Relaxed structures from a DFT study of Nb on Au's site at the 1/2⟨110⟩ 60° dislocation in Au (Fm-3m)

They can include metastable forms and reference structures, such as a clean host or a free molecule. Learned potentials proposed many of the starting structures, and made any amorphous part.

The defect in the dipole's cell (Au629Nb), relaxed in PBEsol with the first 423 atoms held:
630
Lattice="43.9403 0 -0.7218 1.2405 28.2963 0.7132 0 0 8.6613" pbc="T T T"
Au 20.598 1.246 -0.286
Au 27.482 3.318 -0.309
Au 32.586 3.256 -0.284
Au 22.343 3.484 -0.265
Au 42.462 10.467 -0.264
Au 44.093 12.923 -0.321
Au 37.706 3.279 -0.156
Au 29.203 5.614 -0.243
Au 34.266 5.583 -0.192
Au 24.117 5.735 -0.234
Au 30.933 7.942 -0.177
Au 25.957 8.037 -0.189
Au 40.888 8.031 -0.162
Au 41.219 1.049 -0.068
Au 39.33 5.637 -0.109
Au 35.922 7.942 -0.146
Au 42.842 3.41 -0.025
Au 19.93 20.302 0.224
Au 3.418 10.666 0.269
Au 1.867 8.208 0.388
Au 1.799 15.387 0.369
Au 20.11 27.293 0.397
Au 0.494 5.775 0.713
Au 44.384 24.811 0.692
Au 2.457 1.239 0.805
Au 4.097 3.591 0.917
Au 23.183 1.144 1.118
Au 7.662 1.351 1.085
Au 30.035 3.273 1.136
Au 18.012 1.334 1.193
Au 12.848 1.4 1.218
Au 35.143 3.259 1.212
Au 24.919 3.391 1.15
Au 19.751 3.582 1.217
Au 31.735 5.588 1.218
Au 26.666 5.664 1.198
Au 21.545 5.822 1.233
Au 5.761 5.899 1.224
Au 43.357 8.107 1.224
Au 40.011 10.398 1.245
Au 41.647 12.837 1.196
Au 43.294 15.285 1.17
Au 38.634 0.983 1.28
Au 9.334 3.659 1.262
Au 14.542 3.7 1.284
Au 36.798 5.597 1.295
Au 16.305 5.97 1.303
Au 33.429 7.931 1.283
Au 28.44 7.978 1.257
Au 38.409 7.977 1.301
Au 23.492 8.119 1.263
Au 18.646 8.322 1.307
Au 25.274 10.454 1.323
Au 43.805 1.14 1.448
Au 40.27 3.332 1.357
Au 41.872 5.698 1.374
Au 11.007 5.981 1.366
Au 9.122 8.33 1.445
Au 13.89 8.419 1.369
Au 20.42 10.669 1.357
Au 15.572 10.831 1.417
Au 22.11 13.006 1.426
Au 10.721 10.801 1.496
Au 12.356 13.234 1.533
Au 17.24 13.196 1.471
Au 18.917 15.545 1.533
Au 4.005 22.616 1.545
Au 2.067 27.171 1.468
Au 5.866 10.718 1.619
Au 7.485 13.149 1.627
Au 9.132 15.587 1.625
Au 14.023 15.634 1.564
Au 10.79 18.008 1.618
Au 15.715 18.008 1.606
Au 7.477 20.34 1.625
Au 12.456 20.394 1.639
Au 9.081 22.722 1.625
Au 5.604 24.982 1.56
Au 7.237 27.334 1.633
Au 4.296 8.295 1.67
Au 4.246 15.476 1.737
Au 5.88 17.917 1.686
Au 2.531 20.204 1.712
Au 17.445 20.357 1.665
Au 14.144 22.739 1.703
Au 19.211 22.674 1.725
Au 10.732 25.063 1.705
Au 0.971 10.565 1.813
Au 2.598 13.026 1.765
Au 0.98 17.745 1.847
Au 20.953 24.951 1.775
Au 15.841 25.058 1.786
Au 22.688 27.201 1.808
Au 12.407 27.382 1.825
Au 17.54 27.356 1.858
Au 43.414 27.073 2.108
Au 1.488 3.501 2.22
Au 3.093 5.848 2.314
Au 5.052 1.319 2.366
Au 20.598 1.246 2.601
Au 10.262 1.38 2.627
Au 27.482 3.318 2.578
Au 32.586 3.256 2.603
Au 22.343 3.484 2.622
Au 6.723 3.623 2.591
Au 29.203 5.614 2.644
Au 42.462 10.467 2.623
Au 44.093 12.923 2.566
Au 44.024 20.101 2.555
Au 15.429 1.388 2.66
Au 37.706 3.279 2.731
Au 11.938 3.695 2.737
Au 17.148 3.66 2.698
Au 34.266 5.583 2.695
Au 24.117 5.735 2.653
Au 18.942 5.908 2.709
Au 30.933 7.942 2.711
Au 35.922 7.942 2.741
Au 25.957 8.037 2.698
Au 40.888 8.031 2.725
Au 21.054 8.219 2.725
Au 41.219 1.049 2.819
Au 39.33 5.637 2.779
Au 8.383 5.939 2.796
Au 13.651 5.997 2.784
Au 11.514 8.386 2.846
Au 16.263 8.397 2.781
Au 22.843 10.556 2.78
Au 17.998 10.77 2.828
Au 42.842 3.41 2.863
Au 13.146 10.839 2.897
Au 19.678 13.114 2.891
Au 14.798 13.238 2.943
Au 1.439 22.538 2.922
Au 3.031 24.902 2.941
Au 6.713 8.3 2.967
Au 8.297 10.752 2.992
Au 9.92 13.196 3.019
Au 11.576 15.624 3.033
Au 16.472 15.608 2.99
Au 18.173 17.963 3.049
Au 6.548 22.679 3.028
Au 4.653 27.264 2.984
Au 5.044 13.1 3.134
Au 6.69 15.538 3.118
Au 8.333 17.971 3.086
Au 13.252 18.023 3.052
Au 4.998 20.283 3.091
Au 19.93 20.302 3.111
Au 9.963 20.378 3.069
Au 14.952 20.387 3.098
Au 11.613 22.74 3.112
Au 8.168 25.039 3.072
Au 3.418 10.666 3.156
Au 3.428 17.845 3.199
Au 16.676 22.719 3.165
Au 18.393 25.019 3.232
Au 13.289 25.069 3.204
Au 9.827 27.364 3.191
Au 1.867 8.208 3.275
Au 1.799 15.387 3.256
Au 20.11 27.293 3.284
Au 14.975 27.384 3.3
Au 0.494 5.775 3.6
Au 44.384 24.811 3.579
Au 2.457 1.239 3.692
Au 4.097 3.591 3.804
Au 23.183 1.144 4.005
Au 7.662 1.351 3.972
Au 30.035 3.273 4.023
Au 24.919 3.391 4.037
Au 18.012 1.334 4.08
Au 12.848 1.4 4.105
Au 35.143 3.259 4.099
Au 19.751 3.582 4.104
Au 9.334 3.659 4.149
Au 31.735 5.588 4.105
Au 26.666 5.664 4.085
Au 21.545 5.822 4.12
Au 5.761 5.899 4.111
Au 28.44 7.978 4.144
Au 43.357 8.107 4.111
Au 40.011 10.398 4.132
Au 41.647 12.837 4.083
Au 43.294 15.285 4.057
Au 38.634 0.983 4.167
Au 40.27 3.332 4.244
Au 14.542 3.7 4.171
Au 36.798 5.597 4.182
Au 16.305 5.97 4.191
Au 33.429 7.931 4.17
Au 38.409 7.977 4.188
Au 23.492 8.119 4.15
Au 18.646 8.322 4.194
Au 25.274 10.454 4.21
Au 20.42 10.669 4.245
Au 43.805 1.14 4.335
Au 41.872 5.698 4.261
Au 11.007 5.981 4.253
Au 9.122 8.33 4.332
Au 13.89 8.419 4.257
Au 15.572 10.831 4.304
Au 22.11 13.006 4.313
Au 10.721 10.801 4.383
Au 12.356 13.234 4.42
Au 17.24 13.196 4.358
Au 18.917 15.545 4.42
Au 4.005 22.616 4.433
Au 5.604 24.982 4.447
Au 2.067 27.171 4.355
Au 5.866 10.718 4.506
Au 7.485 13.149 4.514
Au 9.132 15.587 4.512
Au 14.023 15.634 4.451
Au 10.79 18.008 4.505
Au 15.715 18.008 4.493
Au 7.477 20.34 4.512
Au 12.456 20.394 4.526
Au 9.081 22.722 4.512
Au 7.237 27.334 4.52
Au 4.296 8.295 4.557
Au 4.246 15.476 4.624
Au 5.88 17.917 4.573
Au 2.531 20.204 4.599
Au 17.445 20.357 4.552
Au 14.144 22.739 4.59
Au 19.211 22.674 4.612
Au 10.732 25.063 4.592
Au 0.971 10.565 4.7
Au 2.598 13.026 4.652
Au 0.98 17.745 4.734
Au 20.953 24.951 4.662
Au 15.841 25.058 4.673
Au 22.688 27.201 4.695
Au 12.407 27.382 4.712
Au 17.54 27.356 4.746
Au 43.414 27.073 4.996
Au 1.488 3.501 5.107
Au 3.093 5.848 5.201
Au 5.052 1.319 5.253
Au 44.024 20.101 5.442
Au 20.598 1.246 5.488
Au 10.262 1.38 5.514
Au 15.429 1.388 5.547
Au 27.482 3.318 5.465
Au 32.586 3.256 5.49
Au 22.343 3.484 5.51
Au 6.723 3.623 5.478
Au 29.203 5.614 5.531
Au 24.117 5.735 5.54
Au 42.462 10.467 5.51
Au 44.093 12.923 5.453
Au 37.706 3.279 5.618
Au 11.938 3.695 5.624
Au 17.148 3.66 5.586
Au 34.266 5.583 5.582
Au 18.942 5.908 5.596
Au 30.933 7.942 5.598
Au 35.922 7.942 5.628
Au 25.957 8.037 5.586
Au 40.888 8.031 5.612
Au 21.054 8.219 5.612
Au 41.219 1.049 5.706
Au 39.33 5.637 5.666
Au 8.383 5.94 5.683
Au 13.651 5.997 5.671
Au 11.514 8.386 5.733
Au 16.263 8.397 5.668
Au 22.843 10.556 5.667
Au 17.998 10.77 5.715
Au 42.842 3.41 5.75
Au 13.145 10.839 5.784
Au 19.678 13.114 5.778
Au 14.798 13.238 5.83
Au 1.439 22.538 5.809
Au 3.031 24.902 5.828
Au 6.713 8.3 5.855
Au 8.297 10.752 5.879
Au 9.92 13.196 5.906
Au 11.576 15.624 5.92
Au 16.472 15.608 5.877
Au 13.252 18.023 5.939
Au 18.173 17.963 5.936
Au 6.548 22.679 5.916
Au 4.653 27.264 5.871
Au 3.418 10.666 6.043
Au 5.044 13.1 6.021
Au 6.69 15.538 6.005
Au 8.333 17.971 5.973
Au 4.998 20.283 5.978
Au 19.93 20.302 5.998
Au 9.963 20.378 5.956
Au 14.952 20.387 5.985
Au 11.613 22.74 5.999
Au 8.168 25.039 5.959
Au 1.799 15.387 6.143
Au 3.428 17.845 6.086
Au 16.676 22.719 6.052
Au 18.393 25.019 6.119
Au 13.289 25.069 6.091
Au 9.827 27.364 6.078
Au 1.867 8.208 6.162
Au 20.11 27.293 6.171
Au 14.975 27.384 6.187
Au 0.494 5.775 6.487
Au 44.384 24.811 6.466
Au 2.457 1.239 6.579
Au 4.097 3.591 6.692
Au 23.183 1.144 6.893
Au 7.662 1.351 6.859
Au 30.035 3.273 6.91
Au 24.919 3.391 6.925
Au 43.294 15.285 6.944
Au 18.012 1.334 6.968
Au 12.848 1.4 6.992
Au 35.143 3.259 6.987
Au 19.751 3.582 6.991
Au 9.334 3.659 7.037
Au 31.735 5.588 6.992
Au 26.666 5.664 6.973
Au 21.545 5.822 7.007
Au 5.761 5.899 6.998
Au 28.44 7.978 7.031
Au 23.492 8.119 7.038
Au 43.357 8.107 6.999
Au 40.011 10.398 7.019
Au 41.647 12.837 6.971
Au 38.634 0.983 7.053
Au 40.27 3.332 7.131
Au 14.542 3.7 7.058
Au 36.798 5.597 7.069
Au 41.872 5.698 7.149
Au 11.007 5.981 7.14
Au 16.305 5.97 7.078
Au 33.429 7.931 7.057
Au 38.409 7.977 7.075
Au 18.646 8.322 7.081
Au 13.89 8.419 7.144
Au 25.274 10.454 7.098
Au 20.42 10.669 7.131
Au 43.805 1.14 7.223
Au 9.122 8.33 7.219
Au 15.572 10.831 7.191
Au 22.11 13.006 7.2
Au 17.24 13.196 7.245
Au 2.067 27.171 7.242
Au 10.721 10.801 7.27
Au 12.356 13.234 7.307
Au 18.917 15.545 7.307
Au 14.023 15.634 7.338
Au 4.005 22.616 7.32
Au 5.604 24.982 7.334
Au 4.296 8.295 7.444
Au 5.866 10.718 7.393
Au 7.485 13.149 7.402
Au 9.132 15.587 7.399
Au 10.79 18.008 7.392
Au 15.715 18.008 7.38
Au 7.477 20.34 7.399
Au 12.456 20.394 7.413
Au 17.445 20.357 7.439
Au 9.081 22.722 7.399
Au 7.237 27.334 7.407
Au 2.598 13.026 7.539
Au 4.246 15.476 7.511
Au 5.88 17.917 7.461
Au 2.531 20.204 7.486
Au 14.144 22.739 7.477
Au 19.211 22.674 7.499
Au 20.953 24.951 7.549
Au 10.732 25.063 7.479
Au 0.971 10.565 7.586
Au 0.98 17.745 7.621
Au 15.841 25.058 7.56
Au 22.688 27.201 7.582
Au 12.407 27.382 7.599
Au 17.54 27.356 7.633
Au 43.414 27.073 7.883
Au 1.488 3.502 7.994
Au 5.052 1.319 8.14
Au 3.093 5.848 8.088
Au 44.024 20.101 8.33
Au 10.262 1.38 8.401
Au 15.429 1.388 8.434
Au 6.723 3.623 8.365
Au 11.938 3.695 8.511
Au 17.148 3.66 8.472
Au 18.942 5.908 8.483
Au 21.054 8.219 8.499
Au 8.383 5.939 8.569
Au 13.651 5.997 8.558
Au 11.514 8.386 8.62
Au 16.263 8.397 8.555
Au 22.843 10.556 8.554
Au 17.998 10.77 8.602
Au 6.713 8.3 8.741
Au 13.146 10.839 8.671
Au 19.678 13.114 8.665
Au 14.798 13.238 8.717
Au 1.439 22.538 8.695
Au 3.031 24.902 8.715
Au 8.297 10.752 8.766
Au 9.92 13.196 8.793
Au 11.576 15.624 8.807
Au 16.472 15.608 8.764
Au 13.252 18.023 8.826
Au 18.173 17.963 8.823
Au 9.963 20.378 8.843
Au 6.548 22.679 8.802
Au 8.168 25.039 8.846
Au 4.653 27.264 8.757
Au 5.044 13.1 8.908
Au 6.69 15.538 8.892
Au 8.333 17.971 8.86
Au 4.998 20.283 8.865
Au 14.952 20.387 8.872
Au 11.613 22.74 8.886
Au 16.676 22.719 8.939
Au 3.428 17.845 8.973
Au 18.393 25.019 9.006
Au 13.289 25.069 8.977
Au 9.827 27.364 8.965
Au 14.975 27.384 9.074
Au 30.898 0.945 -0.378
Au 25.763 1.048 -0.359
Au 36.046 0.957 -0.276
Au 37.558 10.346 -0.157
Au 39.202 12.779 -0.185
Au 40.847 15.214 -0.2
Au 42.472 17.646 -0.219
Au 32.637 10.306 -0.126
Au 27.72 10.376 -0.126
Au 29.423 12.73 -0.066
Au 34.315 12.702 -0.103
Au 35.972 15.12 -0.085
Au 37.602 17.565 -0.058
Au 24.542 12.894 -0.036
Au 31.097 15.102 -0.017
Au 26.219 15.229 0.033
Au 32.747 17.517 0.023
Au 39.176 20.02 -0.03
Au 21.354 15.451 0.073
Au 27.895 17.568 0.097
Au 23.048 17.789 0.142
Au 29.636 19.934 0.132
Au 34.369 19.937 0.071
Au 32.222 22.295 0.12
Au 37.498 22.379 0.131
Au 24.839 20.128 0.201
Au 26.932 22.432 0.212
Au 33.93 24.627 0.193
Au 28.725 24.673 0.217
Au 21.76 22.608 0.272
Au 39.151 24.698 0.322
Au 23.529 24.861 0.303
Au 30.445 26.938 0.264
Au 35.612 26.942 0.295
Au 25.274 27.098 0.323
Au 40.819 27.001 0.544
Au 42.772 22.47 0.578
Au 33.467 0.94 1.094
Au 28.332 0.982 1.061
Au 30.176 10.325 1.317
Au 35.1 10.312 1.307
Au 36.76 12.731 1.306
Au 38.408 15.166 1.306
Au 40.028 17.598 1.317
Au 41.6 20.022 1.268
Au 31.87 12.698 1.363
Au 26.978 12.795 1.391
Au 33.535 15.093 1.399
Au 35.172 17.521 1.433
Au 28.655 15.138 1.454
Au 23.786 15.34 1.498
Au 30.313 17.491 1.522
Au 32.006 19.9 1.521
Au 36.777 19.987 1.494
Au 25.472 17.676 1.565
Au 20.618 17.887 1.601
Au 27.239 20.02 1.624
Au 34.875 22.343 1.563
Au 29.543 22.365 1.621
Au 31.327 24.625 1.641
Au 22.388 20.223 1.655
Au 40.111 22.419 1.685
Au 24.324 22.524 1.694
Au 36.536 24.66 1.66
Au 26.118 24.762 1.706
Au 33.022 26.925 1.703
Au 27.858 27.006 1.729
Au 38.205 26.968 1.829
Au 41.773 24.728 1.986
Au 30.898 0.941 2.509
Au 25.762 1.05 2.528
Au 36.044 0.956 2.612
Au 37.557 10.346 2.731
Au 39.203 12.777 2.701
Au 40.849 15.213 2.687
Au 42.475 17.647 2.668
Au 32.638 10.304 2.76
Au 27.719 10.374 2.761
Au 29.422 12.726 2.823
Au 34.318 12.691 2.786
Au 35.969 15.125 2.799
Au 37.594 17.567 2.826
Au 24.541 12.892 2.851
Au 31.1 15.09 2.874
Au 26.217 15.227 2.92
Au 32.748 17.495 2.922
Au 39.198 20.02 2.856
Au 21.355 15.451 2.961
Au 27.887 17.57 2.985
Au 23.052 17.789 3.03
Au 29.638 19.935 3.024
Au 34.37 19.939 2.972
Au 32.22 22.323 3.021
Au 37.492 22.378 3.015
Au 24.812 20.126 3.085
Au 26.917 22.434 3.1
Au 33.926 24.626 3.075
Au 28.722 24.681 3.108
Au 30.435 26.956 3.149
Au 21.754 22.606 3.159
Au 39.149 24.696 3.208
Au 23.528 24.862 3.191
Au 35.606 26.939 3.182
Au 25.274 27.099 3.212
Au 40.818 26.999 3.431
Au 42.776 22.469 3.465
Au 33.465 0.94 3.983
Au 28.332 0.98 3.956
Au 30.175 10.324 4.205
Au 35.1 10.309 4.199
Au 36.759 12.734 4.192
Au 38.408 15.167 4.191
Au 40.027 17.6 4.2
Au 41.602 20.023 4.165
Au 31.87 12.694 4.251
Au 26.979 12.795 4.279
Au 28.655 15.141 4.341
Au 33.535 15.1 4.287
Au 35.17 17.523 4.324
Au 23.787 15.34 4.386
Au 30.316 17.492 4.389
Au 36.774 19.985 4.365
Au 34.878 22.344 4.447
Au 25.472 17.677 4.456
Au 20.619 17.887 4.486
Au 31.998 19.912 4.471
Au 27.234 20.019 4.492
Au 29.539 22.37 4.493
Au 31.328 24.629 4.518
Au 36.539 24.661 4.548
Au 22.39 20.225 4.553
Au 40.112 22.418 4.569
Au 24.326 22.524 4.578
Au 26.121 24.761 4.595
Au 33.021 26.924 4.594
Au 27.859 27.004 4.617
Au 38.207 26.967 4.716
Au 41.773 24.727 4.872
Au 30.897 0.944 5.396
Au 25.763 1.047 5.414
Au 36.047 0.957 5.499
Au 32.638 10.304 5.648
Au 37.558 10.348 5.617
Au 27.72 10.375 5.649
Au 39.202 12.779 5.589
Au 40.847 15.214 5.574
Au 42.471 17.646 5.555
Au 29.421 12.729 5.711
Au 34.315 12.703 5.669
Au 24.542 12.894 5.738
Au 35.973 15.122 5.685
Au 37.601 17.566 5.709
Au 39.175 20.02 5.742
Au 31.097 15.098 5.762
Au 26.22 15.229 5.809
Au 21.354 15.451 5.848
Au 32.744 17.522 5.825
Au 27.897 17.572 5.873
Au 23.049 17.789 5.919
Au 29.631 19.947 5.915
Au 34.366 19.948 5.873
Au 32.214 22.303 5.919
Au 37.496 22.379 5.901
Au 24.839 20.128 5.971
Au 26.934 22.432 5.992
Au 21.761 22.609 6.046
Au 33.932 24.626 5.957
Au 28.725 24.671 6.004
Au 30.444 26.938 6.035
Au 39.15 24.696 6.096
Au 23.53 24.861 6.077
Au 35.612 26.942 6.069
Au 25.274 27.097 6.098
Au 40.818 26.999 6.318
Au 42.775 22.468 6.353
Au 28.335 0.974 6.839
Au 33.466 0.942 6.87
Au 41.592 20.022 7.047
Au 30.176 10.326 7.091
Au 35.099 10.316 7.082
Au 31.87 12.697 7.138
Au 36.76 12.73 7.08
Au 38.407 15.168 7.079
Au 40.027 17.599 7.09
Au 26.977 12.795 7.166
Au 33.535 15.099 7.171
Au 28.66 15.15 7.228
Au 35.192 17.507 7.205
Au 23.787 15.34 7.272
Au 30.336 17.544 7.286
Au 25.472 17.676 7.34
Nb 31.996 19.906 7.324
Au 36.769 19.988 7.261
Au 34.883 22.351 7.339
Au 20.615 17.889 7.374
Au 27.243 20.019 7.39
Au 22.4 20.226 7.435
Au 29.619 22.358 7.391
Au 31.35 24.633 7.412
Au 36.537 24.659 7.436
Au 40.112 22.418 7.458
Au 24.331 22.523 7.467
Au 26.123 24.76 7.482
Au 33.03 26.929 7.48
Au 27.862 27.005 7.503
Au 38.208 26.966 7.603
Au 41.772 24.727 7.759
